Relaxed structures: amorphous Zr84La16 oxynitride with 22% N

A learned potential made each cell by melting and quenching, and DFT then relaxed it at 0 K.

A cell of the glass, with its volume free (La6N14O50Zr31), relaxed in r2SCAN+rVV10:
101
Lattice="11.1168 0 0 0 11.1168 0 0 0 11.1168" pbc="T T T"
O 2.536 3.774 0.248
La 7.245 10.995 0.337
O 5.675 1.808 0.577
Zr 9.7 2.815 0.709
O 7.926 3.968 0.671
La 3.986 5.631 0.704
N 0.194 10.073 0.713
Zr 3.654 2.081 0.874
N 8.263 6.589 0.941
N 3.002 11.022 0.993
O 8.649 9.142 1.166
O 10.522 4.489 1.567
O 2.757 8.245 1.613
N 8.209 1.599 1.756
Zr 6.675 7.706 1.79
Zr 0.996 0.463 1.986
N 10.842 7.321 1.952
Zr 6.805 3.06 2.103
O 4.739 3.721 2.211
N 5.825 9.62 2.232
O 10.741 1.996 2.369
Zr 9.228 5.764 2.53
O 2.401 2.136 2.596
Zr 3.765 9.956 2.643
O 5.362 6.398 2.668
O 2.563 5.556 2.808
Zr 1.581 7.343 2.998
Zr 9.798 8.932 2.971
La 0.863 3.866 3.253
O 10.703 10.746 3.304
O 7.704 4.548 3.408
Zr 9.151 1.011 3.453
N 8.324 7.511 3.621
O 8.286 10.331 3.623
N 2.115 10.861 3.637
Zr 4.452 5.064 3.989
O 7.379 2.18 4.127
N 4.787 0.421 4.182
O 3.066 8.485 4.239
Zr 6.386 10.203 4.189
O 10.191 4.915 4.343
O 0.311 8.314 4.306
Zr 2.974 1.47 4.504
O 9.977 2.08 4.968
N 4.303 3.237 5.032
O 5.842 8.482 5.073
Zr 8.705 3.736 5.157
Zr 1.427 9.743 5.244
O 3.115 5.977 5.301
O 1.471 2.854 5.355
Zr 7.529 7.289 5.432
Zr 5.833 1.889 5.621
O 5.71 5.999 5.616
O 7.096 0.127 5.934
Zr 4.081 7.77 6.012
O 10.874 10.565 6.14
O 2.098 0.501 6.186
O 8.282 5.562 6.312
Zr 0.162 1.586 6.548
O 7.162 3.204 6.493
O 8.3 8.66 6.7
O 2.497 8.877 6.815
La 2.815 4.222 6.894
O 9.9 3.289 7.079
Zr 6.41 4.967 7.324
O 5.067 9.304 7.429
N 5.099 1.153 7.494
N 0.065 7.722 7.507
Zr 9.99 9.305 7.538
O 3.812 6.799 7.84
Zr 6.465 10.811 7.786
O 4.832 3.932 7.988
La 10.127 5.559 8.014
O 10.096 0.779 8.127
O 1.447 2.372 8.097
La 3.167 11.068 8.196
O 6.571 6.592 8.511
Zr 1.826 7.449 8.504
Zr 8.923 2.451 8.743
O 1.456 5.294 8.667
O 7.561 4.09 8.901
O 7.116 1.29 9.129
Zr 5.289 8.052 9.23
O 1.27 10.303 9.273
Zr 5.51 2.605 9.426
O 3.336 8.658 9.645
O 9.601 9.486 9.577
O 6.331 9.754 9.628
O 9.09 6.62 9.681
N 10.274 3.619 9.833
O 3.699 1.85 9.908
Zr 1.177 3.335 9.855
Zr 10.764 0.03 10.132
O 0.887 7.646 10.351
O 9.167 1.25 10.509
Zr 7.29 5.661 10.464
O 5.501 4.351 10.59
O 0.69 1.682 11.096
N 5.771 7.144 11.065
Zr 9.883 7.869 11.109
Zr 1.988 9.316 11.103

A cell of the glass, with its volume free (La6N14O50Zr31), relaxed in r2SCAN+rVV10:
101
Lattice="11.1577 0 0 0 11.1577 0 0 0 11.1577" pbc="T T T"
O 8.703 1.844 0.385
O 1.791 9.367 0.393
O 10.652 7.598 0.609
O 3.583 7.093 0.655
Zr 8.616 3.973 0.834
O 4.054 2.881 0.888
Zr 3.873 5.029 0.939
N 10.444 10.977 0.936
N 1.342 2.132 1.011
Zr 1.717 7.526 1.134
Zr 8.314 10.97 1.169
O 6.407 0.655 1.324
Zr 8.721 7.551 1.308
O 3.552 10.835 1.542
O 1.793 5.408 1.714
O 6.879 3.414 1.997
Zr 0.618 3.728 2.134
O 7.786 9.172 2.129
O 9.974 4.671 2.312
Zr 3.068 1.615 2.419
O 7.781 6.093 2.65
Zr 10.945 0.291 2.928
O 4.583 5.31 2.874
N 8.595 0.625 3.117
Zr 6.468 1.663 3.131
O 9.846 7.484 3.058
N 2.007 8.272 3.165
N 2.268 3.345 3.499
Zr 3.253 9.963 3.513
N 1.77 0.467 3.633
Zr 6.412 4.895 3.609
N 4.553 1.051 3.74
N 10.754 2.283 3.658
Zr 9.393 5.628 4.032
O 5.162 9.274 4.136
Zr 0.249 8.14 4.179
O 8.377 3.807 4.314
La 7.747 9.738 4.284
O 10.527 9.979 4.325
La 2.819 5.424 4.393
O 0.33 5.96 4.425
O 5.793 3.246 4.658
O 6.946 0.934 5.013
Zr 9.038 1.932 4.994
Zr 1.204 2.346 4.979
N 6.546 5.996 5.464
O 8.917 8.117 5.567
O 2.909 9.713 5.609
Zr 4.392 1.801 5.698
O 9.476 5.666 6.126
Zr 5.036 9.292 6.14
O 3.947 3.93 6.154
O 1.394 4.269 6.152
O 8.969 0.054 6.25
N 0.419 7.977 6.274
O 2.424 1.417 6.391
O 10.817 2.088 6.455
O 4.963 0.055 6.637
Zr 0.278 5.92 6.662
Zr 9.959 9.508 6.727
O 8 2.532 6.775
Zr 6.095 4.184 6.784
Zr 7.728 6.956 6.796
N 6.922 9.411 7.009
Zr 6.971 0.601 7.105
O 4.075 7.957 7.21
Zr 2.135 8.732 7.165
O 5.603 2.246 7.396
O 2.204 6.321 7.633
O 0.571 10.285 7.593
O 7.692 5.098 7.821
Zr 0.922 1.125 7.913
Zr 3.008 4.462 7.901
La 9.423 3.43 8.252
N 5.013 5.004 8.363
O 9.32 8.791 8.433
O 10.671 5.46 8.525
O 1.847 2.858 8.606
O 6.763 7.346 8.796
O 10.308 1.37 9.02
O 7.153 0.25 9.141
O 2.552 9.239 9.086
Zr 7.155 9.317 9.243
La 3.998 7.168 9.469
Zr 6.891 5.506 9.703
O 1.392 0.608 9.94
O 3.991 1.04 10.046
O 7.611 3.611 10.04
O 5.177 9.364 10.105
O 3.003 4.493 10.203
La 11.111 9.447 10.153
O 1.317 6.915 10.272
Zr 2.587 2.45 10.503
Zr 10.782 5.805 10.476
La 6.116 1.927 10.595
Zr 3.428 10.336 10.668
O 8.411 9.246 10.884
Zr 10.731 1.593 10.995
N 8.617 5.918 11.021
N 10.602 3.8 11.076
O 5.52 5.529 11.132

A cell of the glass, with its volume free (La6N14O50Zr31), relaxed in r2SCAN+rVV10:
101
Lattice="11.1059 0 0 0 11.1059 0 0 0 11.1059" pbc="T T T"
Zr 8.025 3.82 0.061
Zr 1.016 0.147 0.226
O 1.126 4.023 0.332
O 5.39 0.329 0.365
O 6.106 2.822 0.459
N 8.626 1.857 0.566
Zr 9.172 9.114 0.58
O 4.215 5.652 0.976
O 1.569 6.518 0.975
Zr 5.429 7.247 0.952
O 6.774 5.187 1.085
Zr 10.952 5.473 1.214
Zr 3.913 10.198 1.325
O 3.594 2.87 1.428
Zr 6.915 1.016 1.622
O 9.701 7.237 1.684
O 0.516 1.282 1.799
O 1.935 10.118 1.837
O 7.494 10.063 1.835
N 9.264 4.22 1.939
Zr 5.251 3.987 2.098
Zr 9.755 2.223 2.301
O 10.134 9.887 2.285
O 6.981 7.434 2.376
O 4.545 8.355 2.554
Zr 8.013 5.638 2.799
O 5.086 10.894 2.905
O 5.822 2.217 2.998
O 0.678 5.06 3.217
N 8.29 1.322 3.283
Zr 6.513 9.184 3.328
La 2.063 3.077 3.371
La 2.369 6.978 3.45
Zr 0.561 10.848 3.35
Zr 9.914 8.249 3.591
O 3.872 4.842 3.676
N 6.636 4.518 3.788
O 0.044 1.786 4.006
O 0.724 8.527 3.957
N 9.272 6.367 4.342
O 2.317 10.892 4.423
Zr 7.238 2.502 4.559
N 8.226 8.896 4.732
Zr 4.303 0.354 4.754
O 5.563 9.711 5.016
O 3.527 2.253 5.059
O 9.207 3.362 5.292
Zr 5.208 4.991 5.307
Zr 10.633 4.996 5.287
N 10.728 10.677 5.273
O 5.99 1.154 5.552
O 6.034 6.874 5.62
O 3.116 7.631 5.709
O 0.864 3.431 5.795
O 0.956 6.21 5.918
Zr 10.661 1.759 6.011
Zr 8.151 7.053 6.036
Zr 4.75 8.475 6.277
Zr 1.459 10.301 6.325
Zr 8.838 10.251 6.277
O 8.517 1.271 6.398
N 6.369 3.699 6.497
O 3.718 10.412 6.585
O 3.812 5.194 6.891
O 1.357 1.045 6.989
N 9.311 5.422 6.957
La 2.862 2.952 7.239
O 9.242 8.38 7.246
Zr 8.264 3.561 7.347
Zr 6.29 1.084 7.562
Zr 1.925 6.661 7.598
N 7.131 10.347 7.7
O 10.336 10.595 7.816
N 1.649 8.869 7.908
O 10.141 2.739 8.009
O 7.366 6.894 7.989
O 5.164 8.331 8.223
O 4.549 1.277 8.629
O 0.117 6.783 8.642
O 1.598 4.509 8.681
La 5.439 5.614 8.744
O 7.451 2.132 8.786
Zr 10.826 8.841 8.753
Zr 9.201 6.116 8.918
Zr 7.19 8.706 9.004
La 3.611 9.94 9.063
O 7.658 4.624 9.188
O 3.193 6.558 9.336
La 9.185 0.727 9.46
Zr 0.146 3.529 9.614
O 3.996 3.838 9.816
O 9.088 7.896 9.911
O 0.256 1.606 10.13
O 6.401 7.301 10.369
O 7.879 10.047 10.408
N 9.89 4.835 10.466
N 10.757 9.868 10.583
Zr 4.325 1.96 10.727
N 2.947 0.316 10.791
Zr 2.68 5.251 10.752
O 4.322 8.788 11.102

A cell of the glass, with its volume free (La6N14O50Zr31), relaxed in r2SCAN+rVV10:
101
Lattice="11.0032 0 0 0 11.0032 0 0 0 11.0032" pbc="T T T"
La 4.423 2.03 0.023
O 6.133 7.507 0.132
Zr 9.655 5.843 0.431
Zr 2.209 7.645 0.539
O 6.683 1.704 0.609
Zr 5.368 5.548 0.587
O 2.208 2.422 0.724
Zr 2.022 4.567 0.759
O 10.902 4.053 0.938
O 7.645 5.201 0.889
O 9.229 7.77 1.098
Zr 7.466 8.753 1.232
O 5.852 10.076 1.177
O 4.068 4.173 1.465
O 0.693 8.667 1.504
O 8.655 10.472 1.585
O 3.829 8.111 1.699
O 0.043 1.65 1.918
O 1.648 6.231 2.007
O 8.343 3.028 2.071
Zr 3.945 10.233 2.079
O 4.034 1.207 2.202
Zr 7.562 1.082 2.311
N 9.724 5.619 2.545
O 5.845 5.867 2.663
Zr 2.12 1.734 2.824
O 1.774 3.785 2.822
Zr 10.683 3.635 3.011
Zr 7.796 4.987 3.057
Zr 0.072 7.116 3.111
O 6.929 8.411 3.131
O 1.99 10.649 3.09
La 10.535 10.548 3.169
Zr 4.925 7.576 3.631
O 6.302 1.494 3.824
La 4.082 4.104 3.921
O 8.843 0.992 3.969
N 4.318 9.567 4.033
O 0.512 2.093 4.312
O 9.71 8.512 4.289
O 3.557 6.295 4.372
O 3.359 1.91 4.525
O 9.13 3.73 4.477
O 0.316 5.437 4.517
O 6.457 4.142 4.618
O 1.312 7.894 4.631
O 8.152 6.22 4.76
Zr 2.381 9.631 5.013
Zr 7.653 8.654 5.097
Zr 4.874 0.685 5.237
Zr 7.716 2.32 5.269
N 5.94 7.515 5.534
N 0.472 10.434 5.592
Zr 9.762 5.323 5.888
Zr 1.99 6.224 5.891
N 6.475 10.226 5.853
O 2.614 4.256 5.989
Zr 11 1.342 6.07
Zr 6.608 5.625 6.122
N 3.534 10.605 6.427
O 5.962 1.92 6.5
Zr 10.603 8.765 6.627
N 9.051 1.457 6.786
O 7.763 3.847 6.83
N 3.18 7.769 6.808
Zr 4.954 9.025 6.776
N 10.986 6.73 6.879
N 8.593 8.903 7.137
N 10.671 4.05 7.309
O 8.121 6.167 7.358
O 5.089 5.182 7.456
O 1.22 1.596 7.628
Zr 2.171 3.389 7.83
La 7.411 0.044 7.988
O 2.076 5.589 8.099
Zr 9.112 3.02 8.184
Zr 5.596 3.335 8.188
O 0.354 9.348 8.39
Zr 3.721 6.748 8.548
O 5.66 7.766 8.481
N 3.817 2.514 8.629
Zr 7.852 7.687 8.63
O 5.203 10.316 8.612
Zr 0.05 5.656 8.71
La 2.402 10.667 8.678
O 7.211 2.296 8.96
O 9.565 7.135 9.558
O 1.198 3.732 9.726
O 9.236 4.583 9.762
N 3.18 8.343 9.774
O 7.771 9.369 9.972
O 9.428 2.017 10.08
N 5.877 4.095 10.229
Zr 5.042 9.195 10.271
O 0.741 0.229 10.408
La 10.271 9.432 10.467
O 3.431 5.89 10.705
O 0.707 6.286 10.651
Zr 0.29 2.091 10.899
Zr 7.712 3.276 10.886
O 3.653 10.647 10.96

A cell of the glass, with its volume free (La6N14O50Zr31), relaxed in r2SCAN+rVV10:
101
Lattice="11.1151 0 0 0 11.1151 0 0 0 11.1151" pbc="T T T"
O 6.875 8.048 0.071
Zr 5.311 9.466 0.22
O 3.005 2.72 0.266
Zr 5.795 6.009 0.293
O 9.525 7.301 0.4
O 5.08 0.377 0.532
Zr 3.067 7.324 0.457
Zr 8.648 9.153 0.503
O 9.281 0.043 0.612
O 0.254 5.567 0.736
Zr 1.488 10.287 0.743
N 3.804 5.482 0.804
N 8.89 3.931 1.116
O 5.534 3.156 1.615
Zr 11.003 3.819 1.708
N 1.72 8.377 1.677
N 4.538 8.193 1.811
O 6.906 9.678 1.849
O 7.847 1.679 1.884
O 0.498 0.329 2.114
Zr 3.536 3.885 2.069
N 6.78 5.919 2.148
O 2.974 10.884 2.245
O 1.643 3.04 2.362
Zr 7.303 3.856 2.401
Zr 9.576 0.532 2.571
La 5.793 0.632 2.723
La 11.109 7.186 2.848
O 9.743 9.272 2.865
Zr 6.23 7.812 3.068
O 10.262 2.348 3.227
Zr 3.124 9.076 3.154
Zr 1.954 1.303 3.422
O 10.649 4.954 3.459
O 3.866 2.009 3.561
O 3.046 4.985 3.603
O 4.92 9.467 4.144
O 8.442 0.041 4.171
O 7.716 3.155 4.328
O 2.269 7.617 4.308
O 5.361 6.562 4.64
O 1.652 10.696 4.71
Zr 9.689 3.818 4.814
N 7.352 8.379 4.818
Zr 9.179 9.288 4.88
O 5.855 0.799 5.096
Zr 3.454 6.072 5.192
O 10.475 7.693 5.248
N 1.721 2.263 5.436
O 8.646 5.573 5.432
Zr 7.723 1.402 5.643
O 9.778 1.796 5.887
Zr 6.998 6.595 6.043
Zr 5.786 9.738 5.982
La 4.131 2.02 6.094
Zr 0.645 0.685 6.231
O 10.382 10.244 6.294
O 3.449 4.382 6.439
La 1.489 8.52 6.371
O 1.206 5.941 6.489
N 10.404 4.221 6.729
O 3.451 7.331 6.837
O 7.48 10.684 6.783
Zr 1.364 3.907 6.856
O 4.295 10.708 6.941
Zr 10.182 6.314 6.972
O 5.998 8.159 7.245
O 6.051 5.247 7.31
N 7.383 2.353 7.409
O 8.36 7.171 7.548
O 1.714 10.598 7.597
Zr 9.538 2.607 7.931
O 0.507 1.963 7.982
O 11.104 8.039 8.196
La 3.698 5.771 8.555
Zr 6.833 4.03 8.736
Zr 7.313 0.226 8.762
O 1.962 4.042 8.794
Zr 3.421 10.729 8.845
La 10.631 10.348 8.88
N 3.743 1.586 8.959
Zr 7.014 7.907 9.029
O 10.292 5.851 9.124
N 9.167 0.981 9.156
O 5.592 10.089 9.329
N 8.776 3.663 9.489
N 8.275 9.515 9.573
N 7.25 5.881 9.848
O 2.073 6.976 9.819
Zr 1.634 2.359 9.908
O 5.223 4.124 9.95
O 1.542 0.295 10.11
O 6.827 1.835 10.123
Zr 0.16 7.262 10.131
O 4.803 7.399 10.136
Zr 4.818 2.156 10.636
Zr 9.026 5.344 10.69
O 3.247 9.544 10.712
O 11.061 9.24 10.859
Zr 8.782 2.053 10.985
O 11.036 2.565 11.082

A cell of the glass, with its volume free (La6N14O50Zr31), relaxed in r2SCAN+rVV10:
101
Lattice="11.0827 0 0 0 11.0827 0 0 0 11.0827" pbc="T T T"
O 7.391 6.331 0.135
Zr 3.195 10.567 0.221
Zr 6.219 4.256 0.63
N 5.398 10.296 0.562
Zr 3.766 6.917 0.69
Zr 3.319 2.804 0.847
Zr 9.217 2.002 1.113
N 5.376 2.326 1.121
O 7.885 8.727 1.279
N 2.383 0.983 1.363
La 0.844 5.27 1.508
O 5.46 7.692 1.561
N 3.193 9.081 1.56
O 7.706 3.165 1.845
La 9.97 9.472 1.794
O 10.431 3.444 1.883
O 10.383 0.642 2.003
O 5.796 5.07 2.392
O 2.909 3.773 2.539
O 0.302 7.501 2.523
Zr 5.119 9.592 2.498
O 2.938 6.483 2.556
La 7.327 6.754 2.835
O 7.635 0.215 2.912
O 9.613 5.71 2.907
Zr 1.114 0.902 2.961
Zr 6.487 1.935 3.134
Zr 2.106 8.326 3.123
O 0.836 9.977 3.371
O 4.948 0.299 3.533
O 0.523 2.597 3.905
Zr 9.912 3.853 3.86
Zr 4.364 4.698 3.854
O 9.168 8.544 4.038
O 6.434 8.801 3.969
O 8.391 2.58 4.175
O 3.761 9.064 4.299
Zr 10.397 6.953 4.366
N 5.351 3.028 4.569
Zr 7.884 10.17 4.602
O 2.153 0.679 4.814
N 5.77 6.03 4.783
O 0.289 5.208 4.976
O 1.258 7.809 5.023
O 9.73 0.11 5.064
O 8.729 5.364 5.27
Zr 4.005 10.98 5.323
O 2.959 4.932 5.397
Zr 5.189 7.847 5.578
N 6.865 0.753 5.805
La 1.692 2.982 5.807
La 0.47 9.911 5.949
Zr 8.857 1.689 5.985
O 10.296 3.155 6.023
Zr 6.931 5.416 6.365
Zr 1.882 6.409 6.423
Zr 5.781 2.488 6.521
O 10.343 7.161 6.537
O 8.176 9.613 6.588
N 5.094 9.679 6.634
O 3.882 1.605 6.794
O 6.86 7.392 6.764
O 7.692 3.249 6.948
Zr 10.105 5.04 6.919
N 3.822 7.088 6.952
O 2.605 10.289 6.971
O 5.4 4.375 7.438
N 1.114 4.818 7.722
Zr 6.593 10.522 7.72
Zr 8.699 8.135 7.847
O 9.247 0.962 7.954
O 8.423 5.97 7.991
O 1.698 7.827 8.072
O 10.607 9.615 8.141
Zr 3.663 8.795 8.19
Zr 2.973 0.729 8.411
N 1.1 1.593 8.396
O 6.362 1.459 8.531
O 9.687 3.923 8.616
La 3.818 5.264 8.83
O 4.705 10.516 9.032
Zr 8.226 2.375 9.096
N 7.388 9.115 9.126
Zr 10.761 0.284 9.241
Zr 0.513 3.532 9.387
O 9.878 7.414 9.592
O 2.174 10.042 9.563
Zr 0.619 8.286 9.706
O 4.466 7.71 9.888
Zr 8.87 5.59 9.986
O 3.75 1.55 10.124
O 7.483 4.006 10.074
O 10.265 2.059 10.325
Zr 5.852 0.935 10.637
O 1.967 3.834 10.706
O 10.601 4.982 10.719
N 7.869 1.195 10.761
O 10.958 9.935 10.77
O 1.781 7.082 10.935
Zr 6.594 8.452 10.896
N 4.393 5.001 11.054
